Relaxed surfaces of Sr2GaLiZn2N4 (C2/m)

Miller indices refer to the conventional cell with roughly a = 12.2 Å, b = 7.1 Å, c = 6.1 Å, beta = 90.1°. A slab's termination, or an adsorbate's site, needn't be the most stable one. Unless it was free, the lattice is the bulk crystal's, which may come from another functional.

A (401) slab (6 Ga, 6 Li, 24 N, 12 Sr and 12 Zn atoms), relaxed in r2SCAN:
60
Lattice="7.0667 0 0 -3.5333 13.6998 0 0 0 22.4242" pbc="T T F"
Li 3.533 5.058 7.754
Zn -1.868 12.005 8.047
Zn 1.868 12.005 8.047
Ga 0 5.194 8.116
Sr 1.8 1.312 8.317
Sr 5.267 1.312 8.317
N 1.702 6.103 8.327
N 5.364 6.103 8.327
Sr 3.533 8.122 8.346
Sr 0 8.186 8.253
N 0 12.846 8.361
N 3.533 13.043 8.418
N 3.533 3.173 8.742
N 0 3.347 8.652
N -1.678 10.12 8.75
N 1.678 10.12 8.75
Zn 1.922 4.19 9.389
Zn 5.145 4.19 9.389
Li 3.533 10.965 9.424
Ga 0 11.054 9.366
Zn 1.815 6.539 10.418
Zn 5.252 6.539 10.418
Ga 3.533 13.327 10.433
Li 0 13.388 10.403
N 1.686 0.596 10.956
N 5.381 0.596 10.956
N 0 7.382 11.02
N 3.533 7.529 11.001
Sr 0 2.601 11.212
Sr 3.533 2.601 11.212
Sr -1.767 9.451 11.212
Sr 1.767 9.451 11.212
N 0 11.373 11.423
N 3.533 11.52 11.404
N 1.686 4.606 11.469
N 5.381 4.606 11.469
Li 3.533 5.513 12.022
Ga 0 5.574 11.991
Zn -1.719 12.362 12.006
Zn 1.719 12.362 12.006
Zn 1.922 1.012 13.036
Zn 5.145 1.012 13.036
Li 0 7.936 13
Ga 3.533 7.848 13.058
N 3.533 2.029 13.682
N -1.855 8.782 13.674
N 1.855 8.782 13.674
N 0 1.855 13.772
N 0 5.859 14.006
Sr 1.8 3.89 14.107
Sr 5.267 3.89 14.107
N 3.533 6.056 14.064
Sr 0 10.779 14.078
N -1.831 12.799 14.097
N 1.831 12.799 14.097
Sr 3.533 10.716 14.171
Ga 0 0.008 14.308
Zn -1.665 6.897 14.377
Zn 1.665 6.897 14.377
Li 3.533 0.144 14.67

A (401) slab with H added as an adsorbate (6 Ga, 1 H, 6 Li, 24 N, 12 Sr and 12 Zn atoms), relaxed in r2SCAN with the first 32 atoms held:
61
Lattice="7.0667 0 0 -3.5333 13.6998 0 0 0 22.4242" pbc="T T F"
Li 3.533 5.058 6.504
Zn -1.868 12.005 6.797
Zn 1.868 12.005 6.797
Ga 0 5.194 6.866
Sr 0 8.186 7.003
Sr 1.8 1.312 7.067
Sr 5.267 1.312 7.067
N 1.702 6.103 7.077
N 5.364 6.103 7.077
Sr 3.533 8.122 7.096
N 0 12.846 7.111
N 3.533 13.043 7.168
N 0 3.347 7.402
N 3.533 3.173 7.492
N -1.678 10.12 7.5
N 1.678 10.12 7.5
Zn 1.922 4.19 8.139
Zn 5.145 4.19 8.139
Ga 0 11.054 8.116
Li 3.533 10.965 8.174
Zn 1.815 6.539 9.168
Zn 5.252 6.539 9.168
Ga 3.533 13.327 9.183
Li 0 13.388 9.153
N 1.686 0.596 9.706
N 5.381 0.596 9.706
N 0 7.382 9.77
N 3.533 7.529 9.751
Sr 0 2.601 9.962
Sr 3.533 2.601 9.962
Sr -1.767 9.451 9.962
Sr 1.767 9.451 9.962
N 1.691 4.6 10.239
N 5.376 4.6 10.239
N 0 11.358 10.175
N 3.533 11.522 10.154
Ga 0 5.586 10.727
Li 3.533 5.542 10.762
Zn -1.713 12.334 10.77
Zn 1.713 12.333 10.77
Li 0 7.906 11.735
Zn 1.778 0.958 11.774
Zn 5.289 0.958 11.774
Ga 3.533 7.864 11.811
N 3.533 1.989 12.421
N -1.853 8.796 12.429
N 1.854 8.796 12.429
N 0 1.874 12.529
Sr 1.756 3.997 12.829
Sr 5.31 3.997 12.829
N 0 5.895 12.761
N 3.533 6.07 12.822
N -1.834 12.817 12.838
N 1.835 12.816 12.838
Sr 0 10.648 12.871
Sr 3.534 10.781 12.919
Zn -1.668 6.947 13.168
Zn 1.668 6.947 13.168
Ga 0 0.047 13.341
Li 0 13.574 13.276
H 3.534 1.907 13.451

A (401) slab with H added as an adsorbate (6 Ga, 1 H, 6 Li, 24 N, 12 Sr and 12 Zn atoms), relaxed in r2SCAN with the first 32 atoms held:
61
Lattice="7.0667 0 0 -3.5333 13.6998 0 0 0 22.4242" pbc="T T F"
Li 3.533 5.058 6.504
Zn -1.868 12.005 6.797
Zn 1.868 12.005 6.797
Ga 0 5.194 6.866
Sr 0 8.186 7.003
Sr 1.8 1.312 7.067
Sr 5.267 1.312 7.067
N 1.702 6.103 7.077
N 5.364 6.103 7.077
Sr 3.533 8.122 7.096
N 0 12.846 7.111
N 3.533 13.043 7.168
N 0 3.347 7.402
N 3.533 3.173 7.492
N -1.678 10.12 7.5
N 1.678 10.12 7.5
Zn 1.922 4.19 8.139
Zn 5.145 4.19 8.139
Ga 0 11.054 8.116
Li 3.533 10.965 8.174
Zn 1.815 6.539 9.168
Zn 5.252 6.539 9.168
Ga 3.533 13.327 9.183
Li 0 13.388 9.153
N 1.686 0.596 9.706
N 5.381 0.596 9.706
N 0 7.382 9.77
N 3.533 7.529 9.751
Sr 0 2.601 9.962
Sr 3.533 2.601 9.962
Sr -1.767 9.451 9.962
Sr 1.767 9.451 9.962
N 0 11.373 10.18
N 3.533 11.521 10.156
N 1.685 4.612 10.254
N 5.381 4.611 10.254
Ga 0 5.56 10.689
Li 3.533 5.531 10.79
Zn -1.723 12.356 10.756
Zn 1.723 12.356 10.756
Zn 1.923 0.997 11.774
Zn 5.143 0.997 11.774
Li 0 7.945 11.827
Ga 3.533 7.87 11.772
N 3.533 2.043 12.427
N -1.867 8.822 12.424
N 1.867 8.821 12.424
N 0 1.896 12.521
N 0 6.049 12.827
N 3.533 6.091 12.841
Sr 0 10.819 12.845
N -1.833 12.833 12.849
N 1.833 12.833 12.849
Sr 1.845 3.844 12.87
Sr 5.223 3.844 12.87
Sr 3.533 10.744 12.948
Ga 0 0.047 13.086
Zn -1.783 7.032 13.296
Zn 1.783 7.032 13.297
Li 3.533 0.176 13.448
H 0 5.446 13.662

A (401) slab (6 Ga, 6 Li, 24 N, 12 Sr and 12 Zn atoms), relaxed in HSE06+D4 with the first 32 atoms held:
60
Lattice="7.0667 0 0 -3.5333 13.6998 0 0 0 22.4242" pbc="T T F"
Li 3.533 5.058 6.504
Zn -1.868 12.005 6.797
Zn 1.868 12.005 6.797
Ga 0 5.194 6.866
Sr 0 8.186 7.003
Sr 1.8 1.312 7.067
Sr 5.267 1.312 7.067
N 1.702 6.103 7.077
N 5.364 6.103 7.077
Sr 3.533 8.122 7.096
N 0 12.846 7.111
N 3.533 13.043 7.168
N 0 3.347 7.402
N 3.533 3.173 7.492
N -1.678 10.12 7.5
N 1.678 10.12 7.5
Zn 1.922 4.19 8.139
Zn 5.145 4.19 8.139
Ga 0 11.054 8.116
Li 3.533 10.965 8.174
Zn 1.815 6.539 9.168
Zn 5.252 6.539 9.168
Ga 3.533 13.327 9.183
Li 0 13.388 9.153
N 1.686 0.596 9.706
N 5.381 0.596 9.706
N 0 7.382 9.77
N 3.533 7.529 9.751
Sr 0 2.601 9.962
Sr 3.533 2.601 9.962
Sr -1.767 9.451 9.962
Sr 1.767 9.451 9.962
N 3.533 11.516 10.135
N 1.682 4.598 10.209
N 5.385 4.598 10.209
N 0 11.358 10.156
Ga 0 5.572 10.725
Zn -1.714 12.361 10.729
Zn 1.714 12.361 10.729
Li 3.533 5.498 10.753
Li 0 7.945 11.725
Zn 1.917 1.018 11.769
Zn 5.149 1.018 11.769
Ga 3.533 7.838 11.774
N 3.533 2.034 12.405
N -1.86 8.778 12.393
N 1.86 8.778 12.393
N 0 1.838 12.486
N 0 5.843 12.727
Sr 1.802 3.89 12.812
Sr 5.265 3.89 12.812
N 3.533 6.053 12.769
Sr 0 10.783 12.793
N -1.832 12.789 12.814
N 1.832 12.789 12.814
Sr 3.533 10.703 12.873
Ga 3.533 13.687 13.004
Zn -1.664 6.89 13.091
Zn 1.664 6.89 13.091
Li 3.533 0.127 13.367

A (401) slab with H added as an adsorbate (6 Ga, 1 H, 6 Li, 24 N, 12 Sr and 12 Zn atoms, net moment 1 μB), relaxed in HSE06+D4 with the first 32 atoms held:
61
Lattice="7.0667 0 0 -3.5333 13.6998 0 0 0 22.4242" pbc="T T F"
Li 3.533 5.058 6.504
Zn -1.868 12.005 6.797
Zn 1.868 12.005 6.797
Ga 0 5.194 6.866
Sr 0 8.186 7.003
Sr 1.8 1.312 7.067
Sr 5.267 1.312 7.067
N 1.702 6.103 7.077
N 5.364 6.103 7.077
Sr 3.533 8.122 7.096
N 0 12.846 7.111
N 3.533 13.043 7.168
N 0 3.347 7.402
N 3.533 3.173 7.492
N -1.678 10.12 7.5
N 1.678 10.12 7.5
Zn 1.922 4.19 8.139
Zn 5.145 4.19 8.139
Ga 0 11.054 8.116
Li 3.533 10.965 8.174
Zn 1.815 6.539 9.168
Zn 5.252 6.539 9.168
Ga 3.533 13.327 9.183
Li 0 13.388 9.153
N 1.686 0.596 9.706
N 5.381 0.596 9.706
N 0 7.382 9.77
N 3.533 7.529 9.751
Sr 0 2.601 9.962
Sr 3.533 2.601 9.962
Sr -1.767 9.451 9.962
Sr 1.767 9.451 9.962
N 0 11.338 10.144
N 3.533 11.517 10.127
N 1.687 4.603 10.223
N 5.379 4.603 10.222
Ga 0 5.589 10.71
Zn -1.706 12.337 10.744
Zn 1.707 12.337 10.744
Li 3.533 5.539 10.753
Li 0 7.925 11.707
Zn 1.743 0.953 11.772
Zn 5.324 0.954 11.772
Ga 3.533 7.872 11.782
N 3.533 1.996 12.398
N -1.856 8.794 12.391
N 1.856 8.794 12.391
N 0 1.902 12.489
N 0 5.885 12.727
Sr 1.752 3.989 12.773
Sr 5.315 3.989 12.773
N 3.533 6.072 12.783
Sr 0 10.668 12.82
Sr 3.534 10.834 12.847
N -1.826 12.807 12.787
N 1.826 12.807 12.787
Zn -1.667 6.942 13.119
Zn 1.668 6.942 13.119
Li 0 13.556 13.18
Ga 0 0.068 13.432
H 3.534 1.874 13.418

A (401) slab with H added as an adsorbate (6 Ga, 1 H, 6 Li, 24 N, 12 Sr and 12 Zn atoms), relaxed in HSE06+D4 with the first 32 atoms held:
61
Lattice="7.0667 0 0 -3.5333 13.6998 0 0 0 22.4242" pbc="T T F"
Li 3.533 5.058 6.504
Zn -1.868 12.005 6.797
Zn 1.868 12.005 6.797
Ga 0 5.194 6.866
Sr 0 8.186 7.003
Sr 1.8 1.312 7.067
Sr 5.267 1.312 7.067
N 1.702 6.103 7.077
N 5.364 6.103 7.077
Sr 3.533 8.122 7.096
N 0 12.846 7.111
N 3.533 13.043 7.168
N 0 3.347 7.402
N 3.533 3.173 7.492
N -1.678 10.12 7.5
N 1.678 10.12 7.5
Zn 1.922 4.19 8.139
Zn 5.145 4.19 8.139
Ga 0 11.054 8.116
Li 3.533 10.965 8.174
Zn 1.815 6.539 9.168
Zn 5.252 6.539 9.168
Ga 3.533 13.327 9.183
Li 0 13.388 9.153
N 1.686 0.596 9.706
N 5.381 0.596 9.706
N 0 7.382 9.77
N 3.533 7.529 9.751
Sr 0 2.601 9.962
Sr 3.533 2.601 9.962
Sr -1.767 9.451 9.962
Sr 1.767 9.451 9.962
N 3.534 11.523 10.146
N 1.687 4.591 10.238
N 5.38 4.591 10.238
N 0 11.342 10.178
Li 3.533 5.526 10.743
Ga 0 5.583 10.714
Zn -1.71 12.325 10.745
Zn 1.711 12.325 10.745
Zn 1.819 0.972 11.746
Zn 5.248 0.972 11.746
Li 0 7.895 11.701
Ga 3.533 7.841 11.767
N 3.533 1.989 12.401
N -1.862 8.797 12.402
N 1.86 8.797 12.402
N 0 1.836 12.514
N 0 5.895 12.738
Sr 1.76 4.024 12.79
Sr 5.306 4.024 12.791
N 3.533 6.073 12.79
Sr 0 10.608 12.84
N -1.836 12.799 12.83
N 1.836 12.799 12.83
Sr 3.534 10.717 12.895
Ga 3.533 13.69 13.145
Zn -1.667 6.959 13.159
Zn 1.666 6.96 13.159
Li 0 13.518 13.257
H 3.534 1.901 13.425
